Relaxed crystal structures

GdZnTl (P63/mmc), relaxed in r2SCAN:
{"group": "P6_3/mmc", "cell": {"a": 4.704, "c": 7.271}, "sites": [["Gd", "2a", 0, 0, 0], ["Zn", "2c", "1/3", "2/3", 0.25], ["Tl", "2d", "1/3", "2/3", 0.75]]}

Gd2Zn17 (R-3m), relaxed in r2SCAN:
{"group": "R-3m", "cell": {"a": 8.873, "c": 13.008}, "sites": [["Gd", "6c", 0, 0, 0.3358], ["Zn", "6c", 0, 0, 0.0992], ["Zn", "9d", 0.5, 0, 0.5], ["Zn", "18f", 0.2945, 0, 0], ["Zn", "18h", 0.4962, 0.5038, 0.1536]]}

GdAu4Zn2 (I4/mmm), relaxed in r2SCAN:
{"group": "I4/mmm", "cell": {"a": 6.948, "c": 5.288}, "sites": [["Gd", "2a", 0, 0, 0], ["Zn", "4d", 0, 0.5, 0.25], ["Au", "8h", 0.3002, 0.3002, 0]]}

GdPd6Tl (Fm-3m), relaxed in r2SCAN:
{"group": "Fm-3m", "cell": {"a": 8.156}, "sites": [["Gd", "4a", 0, 0, 0], ["Tl", "4b", 0.5, 0.5, 0.5], ["Pd", "24d", 0, 0.25, 0.25]]}

GdPt6Tl (Fm-3m), relaxed in r2SCAN:
{"group": "Fm-3m", "cell": {"a": 8.184}, "sites": [["Gd", "4a", 0, 0, 0], ["Tl", "4b", 0.5, 0.5, 0.5], ["Pt", "24d", 0, 0.25, 0.25]]}

GdAg6Zn (Fm-3m), relaxed in r2SCAN:
{"group": "Fm-3m", "cell": {"a": 8.404}, "sites": [["Gd", "4a", 0, 0, 0], ["Zn", "4b", 0.5, 0.5, 0.5], ["Ag", "24d", 0, 0.25, 0.25]]}

Gd2Pd11Tl3 (Pmmm), relaxed in r2SCAN:
{"group": "Pmmm", "cell": {"a": 5.992, "b": 5.911, "c": 7.902}, "sites": [["Gd", "1a", 0, 0, 0], ["Gd", "1h", 0.5, 0.5, 0.5], ["Tl", "1f", 0.5, 0.5, 0], ["Tl", "1c", 0, 0, 0.5], ["Tl", "1b", 0.5, 0, 0], ["Pd", "1e", 0, 0.5, 0], ["Pd", "1d", 0.5, 0, 0.5], ["Pd", "1g", 0, 0.5, 0.5], ["Pd", "8A", 0.2461, 0.2523, 0.25]]}
